Relaxed structures: SrLa4

Films of SrLa4 were cut with (110) or (101) faces. Each has the bulk's composition, and bare surfaces. The in-plane lattice was held at the bulk's, and all atoms relaxed.

SrLa4 (I4/mmm), relaxed in PBEsol:
{"group": "I4/mmm", "cell": {"a": 3.694, "c": 26.887}, "sites": [["La", "4e", 0, 0, 0.2031], ["La", "4e", 0, 0, 0.3876], ["Sr", "2a", 0, 0, 0]]}

The (110) surface of SrLa4 (I4/mmm), 7.8 Å film, relaxed in r2SCAN:
15
Lattice="14.1235 -0.0046 0 -1.0307 5.301 0 0 0 18.2273" pbc="T T F"
Sr -0.515 2.65 6.035
La 8.043 1.564 6.755
La 5.05 3.733 6.755
La 3.004 0.584 6.864
La 10.089 4.712 6.864
Sr 0 0 9.114
La 5.56 1.081 9.114
La 10.434 2.029 9.114
La 2.658 3.268 9.114
La 7.533 4.215 9.114
La 3.004 0.584 11.363
La 10.089 4.712 11.363
La 8.043 1.564 11.473
La 5.05 3.733 11.473
Sr -0.515 2.65 12.193

The (110) surface of SrLa4 (I4/mmm), 7.8 Å film, relaxed in PBEsol:
15
Lattice="13.694 0.0012 0 -0.9973 5.129 0 0 0 18.2273" pbc="T T F"
Sr -0.499 2.564 6.072
La 7.814 1.519 6.808
La 4.882 3.611 6.808
La 2.914 0.567 6.877
La 9.782 4.563 6.877
Sr 0 0 9.114
La 5.368 1.044 9.114
La 10.181 1.98 9.114
La 2.516 3.151 9.114
La 7.328 4.086 9.114
La 2.914 0.567 11.35
La 7.814 1.519 11.419
La 4.882 3.611 11.419
La 9.782 4.563 11.35
Sr -0.499 2.564 12.155

The (101) surface of SrLa4 (I4/mmm), 11.0 Å film, relaxed in r2SCAN:
15
Lattice="14.1235 -0.0032 0 -0.5154 3.7836 0 0 0 23.1665" pbc="T T F"
La 10.568 1.439 6.591
La 6.157 0.839 7.253
Sr 0.438 0.06 7.433
La 8.524 3.088 8.891
La 3.527 2.407 9.377
La 11.678 1.591 9.966
La 6.386 0.87 10.861
Sr 1.029 0.14 11.583
La 9.28 3.191 12.306
La 3.988 2.47 13.201
La 12.139 1.653 13.789
La 7.142 0.973 14.276
Sr 1.62 0.221 15.733
La 9.509 3.222 15.913
La 5.098 2.621 16.575

The (101) surface of SrLa4 (I4/mmm), 11.0 Å film, relaxed in PBEsol:
15
Lattice="13.694 0.0008 0 -0.4986 3.6608 0 0 0 23.1665" pbc="T T F"
La 10.375 1.413 6.747
La 5.935 0.808 7.395
Sr 0.479 0.065 7.577
La 8.238 2.986 8.863
La 3.424 2.331 9.478
La 11.307 1.54 10.038
La 6.262 0.853 10.923
Sr 0.998 0.136 11.583
La 8.929 3.081 12.243
La 3.884 2.393 13.129
La 11.767 1.603 13.688
La 6.953 0.947 14.303
Sr 1.516 0.207 15.59
La 9.256 3.125 15.772
La 4.816 2.52 16.419
